Relaxed point defects in Bi2Ge2O7 (Fd-3m)

Each is one defect in a periodic cell, named by the atoms that it adds and removes. Nearby atoms may have rearranged, and its site needn't be the most stable one. Unless it was free, the lattice is the bulk crystal's, which may come from another functional.

Ge in place of one O atom (Bi16Ge17O55, charge -2), loosely relaxed in r2SCAN:
88
Lattice="0 10.1595 0 -10.1595 0 0 0 0 10.1595" pbc="T T T"
Ge -7.717 2.752 0.003
Bi -2.57 2.862 0.147
Bi -7.537 8.213 0.117
O -6.396 3.926 0.714
O -1.412 8.84 0.679
Ge -6.862 0.771 0.801
O -8.701 6.656 1.137
O -3.791 4.413 1.229
O -3.875 8.215 1.202
O -0.782 1.253 1.313
O -8.984 3.362 1.305
O -5.771 6.289 1.302
O -1.855 6.316 1.253
O -9.197 9.34 1.315
O -3.602 1.612 1.549
O -1.346 3.79 1.855
O -6.453 8.652 2.043
Bi -0.154 7.624 2.349
Bi -5.345 2.34 2.544
Ge -0.019 2.563 2.541
Bi -7.532 5.31 2.477
Ge -5.065 7.565 2.542
Ge -2.557 5.067 2.567
Bi -2.416 0.23 2.705
Ge -7.686 10.145 2.813
O -3.812 6.329 3.269
O -8.972 1.316 3.377
O -1.343 1.857 3.792
O -6.476 3.865 3.785
O -1.309 5.794 3.804
O -4.374 8.831 3.818
O -1.104 8.967 3.849
O -9.533 3.795 3.855
O -3.291 3.843 3.853
O -6.349 6.807 3.86
O -8.395 8.878 3.928
O -6.354 0.676 3.954
O -3.813 1.222 4.39
O -8.908 6.344 4.353
Bi -5.005 4.961 5.021
Ge -0.038 5.109 5.049
Bi -2.611 7.676 4.974
Ge -2.568 2.538 5.075
Bi -7.847 2.748 5.127
Ge -7.622 7.551 5.117
Ge -5.095 10.088 5.125
Bi -9.978 9.978 5.275
O -1.332 3.831 5.784
O -6.35 8.817 5.819
O -3.691 6.302 6.25
O -1.862 1.232 6.314
O -3.835 3.251 6.321
O -8.905 4.381 6.314
O -8.923 8.264 6.345
O -3.781 9.35 6.281
O -5.76 1.187 6.395
O -6.932 6.332 6.359
O -0.751 6.316 6.354
O -8.72 1.261 6.537
O -6.355 3.84 6.816
O -1.24 8.863 6.836
Bi -2.379 5.069 7.494
Ge -2.568 10.093 7.521
Ge -5.055 2.556 7.577
Ge -7.617 5.088 7.578
Bi -5.131 7.423 7.613
Ge -10.155 7.61 7.628
Bi -0.169 2.26 7.737
Bi -7.298 0.195 7.797
O -3.828 1.217 8.231
O -8.925 6.307 8.274
O -6.421 2.002 8.679
O -3.138 8.687 8.703
O -1.399 0.637 8.849
O -6.339 5.773 8.83
O -4.38 3.773 8.902
O -8.393 3.882 8.875
O -1.097 3.893 8.927
O -1.25 6.811 8.872
O -9.543 8.846 8.905
O -5.75 9.017 8.879
O -9.189 1.293 9.372
O -3.832 6.301 9.384
Bi -9.947 5.249 10.011
Ge -5.112 5.092 10.122
Ge -2.571 7.509 10.117
Bi -4.384 10.111 10.11
Ge -0.148 10.108 10.127

Ge in place of one O atom (Bi16Ge17O55, charge -4), loosely relaxed in r2SCAN:
88
Lattice="0 10.1595 0 -10.1595 0 0 0 0 10.1595" pbc="T T T"
Bi -4.238 0.066 0.004
Ge -7.721 2.74 0.039
Bi -2.583 2.803 0.242
O -6.45 3.998 0.704
O -1.354 8.81 0.684
Ge -6.678 0.859 0.898
O -8.815 6.917 0.856
O -3.751 4.43 1.218
O -3.874 8.218 1.177
O -0.816 1.28 1.292
O -8.971 3.338 1.335
O -5.678 6.248 1.305
O -1.822 6.324 1.253
O -9.22 9.473 1.421
O -3.698 1.801 1.802
O -1.316 3.795 1.842
O -6.475 8.583 1.981
Bi -7.555 5.471 2.275
Bi -0.104 7.696 2.326
Ge -0.026 2.543 2.538
Ge -5.054 7.553 2.526
Ge -2.518 5.07 2.564
Bi -2.498 0.225 2.702
Ge -7.728 10.097 2.753
Bi -5.426 2.371 2.915
O -3.774 6.333 3.244
O -8.968 1.31 3.364
O -6.905 4.097 3.696
O -1.33 1.802 3.786
O -1.291 5.812 3.81
O -6.351 6.798 3.814
O -4.359 8.804 3.806
O -9.625 3.736 3.907
O -3.135 3.855 3.875
O -8.401 8.836 3.91
O -1.22 8.942 3.88
O -6.362 0.564 3.99
O -3.748 1.142 4.447
O -8.922 6.326 4.366
Bi -5.087 4.764 4.937
Bi -2.642 7.56 4.973
Ge -2.503 2.523 5.08
Bi -7.929 2.736 5.07
Ge -0.043 5.113 5.062
Ge -7.616 7.501 5.1
Ge -5.079 10.027 5.156
Bi -10.014 9.943 5.279
O -1.312 3.819 5.841
O -6.321 8.742 5.814
O -3.923 6.23 6.224
O -1.796 1.212 6.32
O -3.784 3.226 6.331
O -8.901 4.347 6.309
O -6.94 6.293 6.348
O -8.911 8.244 6.343
O -3.757 9.31 6.297
O -5.732 1.154 6.388
O -0.768 6.309 6.359
O -8.805 1.264 6.557
O -6.322 3.802 6.77
O -1.215 8.85 6.84
Bi -2.486 5.04 7.504
Ge -2.538 10.07 7.523
Ge -5.032 2.517 7.555
Ge -7.602 5.044 7.566
Ge -10.142 7.596 7.628
Bi -5.189 7.446 7.651
Bi -7.291 0.22 7.816
Bi -0.157 2.305 7.792
O -3.76 1.236 8.202
O -8.942 6.253 8.23
O -6.41 2.013 8.657
O -3.085 8.675 8.719
O -1.348 0.623 8.837
O -6.299 5.668 8.782
O -5.559 9.295 8.78
O -4.354 3.743 8.893
O -8.403 3.836 8.858
O -1.223 6.799 8.887
O -9.542 8.859 8.896
O -1.227 3.934 8.976
O -9.163 1.319 9.43
O -3.816 6.285 9.385
Bi -9.973 5.293 9.994
Ge -5.089 5.049 10.111
Ge -2.555 7.509 10.118
Bi -7.412 8.375 10.114
Ge -0.123 10.117 10.141

Ge in place of one O atom (Bi16Ge17O55, charge +3, atomic moments summing to 0.7 μB), loosely relaxed in r2SCAN:
88
Lattice="0 10.1595 0 -10.1595 0 0 0 0 10.1595" pbc="T T T"
Bi -2.518 2.416 0.004
Ge -7.597 2.56 0.01
Bi -10.014 4.933 0.013
Bi -7.565 7.466 0.033
Ge -2.539 7.623 0
O -6.263 3.782 0.657
O -1.253 8.864 0.701
O -5.69 6.363 1.21
O -3.843 8.399 1.24
O -6.949 1.31 1.342
O -0.731 1.273 1.259
O -8.871 3.259 1.318
O -3.791 4.489 1.293
O -1.77 6.376 1.293
O -8.933 9.435 1.28
O -3.976 1.348 1.43
O -8.758 6.134 1.467
O -1.206 3.789 1.781
O -6.382 8.955 1.781
Bi -0.079 7.693 2.335
Ge -2.32 5.043 2.545
Ge -5.05 5.167 2.525
Ge -7.705 10.13 2.525
Bi -5.411 2.363 2.601
Ge -0.019 2.481 2.555
Ge -5.108 7.88 2.582
Bi -2.563 0.157 2.726
Bi -7.854 4.905 2.905
O -3.811 6.436 3.143
O -8.887 1.282 3.293
O -6.353 6.986 3.728
O -1.328 1.828 3.785
O -3.196 3.9 3.814
O -1.324 8.776 3.81
O -8.373 8.886 3.827
O -4.331 8.989 3.827
O -6.404 0.654 3.85
O -9.551 3.784 3.853
O -1.245 5.833 3.852
O -3.848 1.302 4.364
O -8.851 6.267 4.405
Ge -7.602 7.606 5.043
Ge -5.076 0.005 5.143
Bi -7.579 2.378 5.061
Ge -2.562 2.58 5.059
Bi -2.527 7.457 5.067
Ge -0.026 5.087 5.159
Bi -10.078 9.922 5.153
Bi -5.248 4.711 5.309
O -1.282 3.797 5.825
O -6.321 8.843 5.787
O -3.991 6.124 6.224
O -8.875 1.233 6.345
O -5.834 1.287 6.333
O -3.893 3.22 6.316
O -6.904 6.307 6.329
O -8.912 8.3 6.32
O -1.857 1.307 6.367
O -8.924 4.338 6.381
O -0.744 6.374 6.354
O -3.83 9.447 6.377
O -1.27 8.894 6.897
O -6.394 3.771 7.006
Bi -0.174 2.553 7.442
Bi -5.191 7.665 7.401
Ge -7.69 5.072 7.629
Ge -0.003 7.629 7.648
Ge -2.538 10.149 7.606
Ge -5.086 2.471 7.662
Bi -2.543 5.228 7.772
Bi -7.708 0.085 7.881
O -3.809 1.256 8.356
O -8.893 6.366 8.357
O -4.319 3.793 8.83
O -1.3 0.734 8.913
O -6.374 1.793 8.897
O -8.35 3.837 8.95
O -1.325 3.778 8.938
O -6.387 5.819 8.861
O -1.296 6.915 8.872
O -6.352 8.782 8.944
O -9.445 8.91 8.886
O -3.247 8.907 8.91
O -3.778 6.318 9.4
O -8.862 1.248 9.487
Ge -5.092 5.041 9.95
Bi -4.923 10.03 10.118
Ge -0.02 0.002 10.157

Ge in place of one O atom (Bi16Ge17O55, charge +5, atomic moments summing to 0.8 μB), loosely relaxed in r2SCAN:
88
Lattice="0 10.1595 0 -10.1595 0 0 0 0 10.1595" pbc="T T T"
Bi -10.039 4.912 0.025
Ge -2.545 7.61 0.006
Ge -0.021 10.143 0.006
O -6.261 3.744 0.652
O -1.262 8.847 0.717
O -5.733 6.311 1.208
O -3.866 8.383 1.243
O -6.955 1.307 1.329
O -0.724 1.263 1.26
O -8.872 3.267 1.321
O -1.794 6.354 1.315
O -8.941 9.422 1.283
O -4.01 1.354 1.431
O -3.855 4.455 1.384
O -8.767 6.115 1.49
O -1.21 3.779 1.779
O -6.385 8.973 1.77
Bi -0.119 7.676 2.359
Bi -5.412 2.382 2.488
Ge -5.031 5.28 2.526
Ge -7.71 10.121 2.516
Ge -0.021 2.476 2.553
Ge -2.302 5.018 2.583
Ge -5.115 7.949 2.607
Bi -2.565 0.176 2.757
Bi -7.895 4.917 2.901
O -3.827 6.453 3.176
O -8.868 1.292 3.298
O -6.339 6.986 3.697
O -6.389 0.67 3.835
O -1.313 1.826 3.793
O -9.549 3.802 3.839
O -8.369 8.892 3.836
O -4.31 9.022 3.835
O -3.194 3.919 3.852
O -1.235 5.852 3.865
O -1.307 8.811 3.855
O -3.836 1.317 4.362
O -8.838 6.265 4.394
Bi -7.496 2.342 4.994
Ge -7.595 7.609 5.044
Ge -5.055 0.015 5.146
Ge -2.554 2.574 5.07
Bi -10.041 9.935 5.144
Ge -0.028 5.095 5.166
Bi -2.473 7.499 5.153
Bi -5.214 4.705 5.348
O -1.269 3.793 5.832
O -6.312 8.844 5.779
O -8.744 1.353 6.21
O -4.01 6.103 6.22
O -5.838 1.3 6.316
O -3.891 3.226 6.334
O -6.886 6.301 6.312
O -8.908 8.294 6.318
O -1.849 1.308 6.372
O -8.932 4.351 6.389
O -0.744 6.378 6.361
O -3.826 9.446 6.383
O -1.273 8.882 6.898
O -6.378 3.782 7.003
Bi -0.127 2.588 7.392
Bi -5.213 7.661 7.394
Ge -7.693 5.074 7.628
Ge -2.534 10.145 7.605
Ge -5.083 2.466 7.679
Ge -0.007 7.624 7.652
Bi -2.568 5.203 7.809
Bi -7.707 0.114 7.861
O -3.807 1.246 8.357
O -8.893 6.371 8.361
O -4.321 3.787 8.846
O -1.305 0.707 8.924
O -6.391 1.779 8.877
O -1.301 3.73 8.903
O -8.362 3.831 8.941
O -6.404 5.828 8.853
O -1.301 6.896 8.883
O -6.407 8.805 8.913
O -9.441 8.889 8.9
O -3.258 8.888 8.912
O -3.783 6.286 9.437
O -8.865 1.237 9.487
Ge -5.132 5.03 9.943
Bi -2.469 2.344 10.113
Bi -7.662 7.501 10.137
Bi -4.936 9.989 10.105
Ge -7.619 2.551 10.154

Ge in place of one O atom (Bi16Ge17O55, charge -1, atomic moments summing to 0.8 μB), loosely relaxed in r2SCAN:
88
Lattice="0 10.1595 0 -10.1595 0 0 0 0 10.1595" pbc="T T T"
Ge -7.64 2.84 0.01
Bi -2.617 2.863 0.11
Bi -7.598 8.093 0.097
Ge -7.119 0.739 0.73
O -6.366 3.969 0.724
O -1.418 8.889 0.709
O -3.797 4.408 1.247
O -8.687 6.529 1.167
O -3.861 8.271 1.224
O -0.727 1.259 1.326
O -3.618 1.394 1.343
O -8.96 3.411 1.317
O -5.761 6.326 1.305
O -1.846 6.344 1.277
O -9.173 9.312 1.309
O -1.341 3.8 1.851
O -6.435 8.723 2.023
Bi -7.462 5.262 2.484
Bi -0.085 7.538 2.456
Bi -2.315 0.193 2.606
Bi -5.237 2.216 2.602
Ge -0.011 2.596 2.553
Ge -2.556 5.076 2.561
Ge -5.078 7.599 2.558
Ge -7.68 10.148 2.833
O -3.811 6.349 3.263
O -8.958 1.349 3.405
O -6.355 3.721 3.705
O -1.34 1.872 3.787
O -3.305 3.826 3.827
O -1.309 5.802 3.809
O -4.376 8.846 3.839
O -1.091 8.915 3.826
O -9.52 3.826 3.86
O -6.35 6.841 3.869
O -8.4 8.891 3.933
O -6.348 0.677 3.952
O -3.851 1.265 4.362
O -8.924 6.371 4.36
Bi -4.988 4.935 5.006
Bi -2.645 7.709 4.975
Ge -2.557 2.543 5.069
Bi -7.85 2.763 5.11
Ge -0.038 5.124 5.067
Ge -7.63 7.577 5.118
Ge -5.083 10.099 5.141
Bi -10.029 9.993 5.274
O -1.332 3.847 5.783
O -6.355 8.839 5.832
O -3.663 6.239 6.185
O -1.868 1.258 6.323
O -3.831 3.255 6.324
O -8.905 4.405 6.321
O -3.771 9.387 6.294
O -5.746 1.202 6.403
O -0.744 6.328 6.373
O -6.958 6.363 6.378
O -8.93 8.291 6.356
O -8.715 1.259 6.46
O -6.347 3.863 6.838
O -1.253 8.882 6.876
Bi -2.358 5.088 7.49
Ge -2.565 10.127 7.547
Ge -5.063 2.579 7.589
Ge -7.634 5.098 7.589
Bi -5.162 7.351 7.566
Ge 0 7.614 7.636
Bi -7.316 0.189 7.738
Bi -0.121 2.26 7.75
O -3.825 1.231 8.276
O -8.931 6.317 8.303
O -6.402 2.007 8.719
O -6.327 5.791 8.829
O -3.166 8.784 8.786
O -5.914 8.87 8.802
O -1.379 0.665 8.858
O -4.371 3.798 8.908
O -1.102 3.846 8.902
O -8.39 3.895 8.88
O -1.269 6.856 8.886
O -9.529 8.831 8.92
O -9.15 1.245 9.393
O -3.825 6.338 9.411
Bi -10.003 5.221 10.04
Bi -4.576 10.032 10.04
Ge -5.082 5.129 10.136
Ge -2.56 7.544 10.148
Ge -0.136 10.092 10.129

Ge in place of one Bi atom (Bi15Ge17O56, charge +1), loosely relaxed in r2SCAN:
88
Lattice="0 10.1595 0 -10.1595 0 0 0 0 10.1595" pbc="T T T"
Ge -0.001 0.001 0.03
Ge -7.625 2.539 0.005
Ge -5.051 5.099 0.028
Bi -2.474 2.613 0.178
Bi -7.503 7.634 0.172
O -6.33 3.812 0.714
O -1.259 8.888 0.746
O -5.801 6.395 1.248
O -6.923 1.303 1.332
O -3.902 1.28 1.332
O -0.724 1.299 1.254
O -8.854 3.24 1.336
O -3.768 4.348 1.26
O -8.886 6.262 1.34
O -1.781 6.371 1.284
O -3.786 8.376 1.285
O -8.872 9.432 1.265
O -1.294 3.759 1.828
O -6.401 8.859 1.825
Ge -7.636 0 2.54
Bi -5.271 2.434 2.539
Ge -10.155 2.52 2.539
Ge -2.458 5.064 2.504
Ge -5.094 7.697 2.501
Bi -7.767 4.906 2.599
Bi -0.101 7.563 2.554
Bi -2.651 10.075 2.614
O -3.813 6.346 3.115
O -8.952 1.207 3.247
O -6.326 0.694 3.793
O -1.273 1.852 3.83
O -9.471 3.837 3.79
O -1.229 5.825 3.783
O -8.309 8.882 3.829
O -4.343 8.936 3.774
O -3.306 4.007 3.885
O -6.153 6.849 3.878
O -1.38 8.785 3.978
O -6.005 4.152 4.102
O -3.815 1.318 4.334
Ge -4.782 5.376 4.316
O -8.83 6.331 4.334
Bi -10.044 0.113 4.927
Ge -5.068 0.004 5.092
Ge -2.556 2.551 5.087
Ge -10.157 5.094 5.09
Ge -7.614 7.606 5.087
Bi -7.384 2.737 5.332
Bi -2.451 7.673 5.421
O -1.3 3.848 5.815
O -6.302 8.846 5.808
O -4.272 5.891 5.89
O -5.799 1.299 6.337
O -8.8 1.361 6.292
O -8.87 4.355 6.345
O -0.652 6.418 6.31
O -3.747 9.499 6.312
O -1.771 1.289 6.365
O -8.869 8.388 6.368
O -3.75 3.137 6.458
O -7.022 6.407 6.455
O -1.29 8.866 6.944
O -6.431 3.726 7.04
Bi -5.267 7.364 7.426
Bi -2.834 4.901 7.469
Ge -2.51 0.028 7.63
Bi -0.093 2.481 7.625
Ge -10.127 7.647 7.634
Ge -5.095 2.5 7.677
Ge -7.656 5.062 7.674
Bi -7.729 10.08 7.681
O -3.834 1.22 8.369
O -8.936 6.326 8.371
O -1.428 3.873 8.781
O -6.296 8.737 8.778
O -1.235 0.74 8.878
O -6.329 1.774 8.942
O -8.385 3.829 8.941
O -4.364 3.832 8.86
O -6.33 5.797 8.868
O -1.213 6.946 8.923
O -9.425 8.934 8.871
O -3.212 8.943 8.923
O -8.881 1.268 9.451
O -3.796 6.349 9.47
Bi -0.03 5.221 9.946
Bi -4.935 10.126 9.943
Ge -2.536 7.623 10.134

Ge in place of one Bi atom (Bi15Ge17O56, charge -1), loosely relaxed in r2SCAN:
88
Lattice="0 10.1595 0 -10.1595 0 0 0 0 10.1595" pbc="T T T"
Ge -10.135 0.014 0.002
Ge -7.624 2.575 0.027
Ge -2.517 7.629 0.004
Bi -5.338 0.106 0.142
Bi -0.224 5.124 0.128
O -6.363 3.859 0.718
O -1.282 8.921 0.731
O -6.94 1.252 1.238
O -1.823 6.319 1.233
O -3.894 1.296 1.332
O -0.726 1.271 1.278
O -8.887 3.28 1.276
O -3.829 4.378 1.305
O -8.963 6.368 1.269
O -5.787 6.359 1.27
O -3.789 8.369 1.275
O -8.912 9.455 1.304
O -1.235 3.854 1.82
O -6.318 8.962 1.821
Bi -2.522 10.069 2.417
Ge -7.621 0.011 2.549
Ge -0.008 2.551 2.526
Bi -7.491 5.123 2.458
Ge -2.533 5.082 2.535
Ge -5.102 7.64 2.523
Bi -4.874 2.726 2.736
Bi -9.975 7.735 2.66
O -8.859 1.311 3.23
O -3.747 6.421 3.172
O -6.4 6.955 3.737
O -6.381 0.719 3.844
O -1.242 1.802 3.829
O -9.459 3.798 3.84
O -3.169 3.752 3.757
O -1.307 5.795 3.837
O -8.337 8.884 3.787
O -4.365 8.88 3.827
O -6.448 3.837 3.861
O -1.413 8.792 3.855
O -3.832 1.301 4.375
O -8.918 6.38 4.352
Bi -7.741 2.446 4.879
Bi -2.723 7.393 4.907
Ge -5.065 0.011 5.083
Ge -2.513 2.523 5.079
Ge -10.15 5.089 5.089
Ge -7.604 7.614 5.06
Bi -0.257 10.155 5.23
Ge -5.469 5.116 5.392
O -1.288 3.822 5.799
O -6.367 8.901 5.786
O -8.984 1.227 6.343
O -1.829 1.209 6.319
O -4.057 6.194 6.334
O -6.91 6.275 6.266
O -5.792 1.259 6.377
O -3.722 3.186 6.421
O -8.903 4.364 6.382
O -0.712 6.34 6.358
O -8.856 8.326 6.365
O -3.832 9.45 6.386
O -6.277 3.879 6.914
O -1.225 8.929 6.936
Bi -2.579 4.921 7.431
Bi -7.563 10.077 7.431
Ge -5.09 2.536 7.62
Ge -7.604 5.081 7.613
Ge -0.023 7.605 7.615
Ge -2.541 10.154 7.63
Bi -9.938 2.633 7.743
Bi -4.844 7.698 7.752
O -8.842 6.382 8.311
O -3.784 1.279 8.355
O -1.292 0.719 8.917
O -6.336 1.851 8.918
O -8.303 3.793 8.851
O -4.34 3.809 8.898
O -1.338 3.784 8.874
O -6.365 5.815 8.897
O -1.224 6.914 8.934
O -9.426 8.884 8.905
O -6.381 8.886 8.88
O -3.212 8.853 8.859
O -8.914 1.315 9.45
O -3.828 6.389 9.463
Bi -2.596 2.397 10.017
Bi -7.718 7.515 9.969
Ge -5.063 5.086 10.153
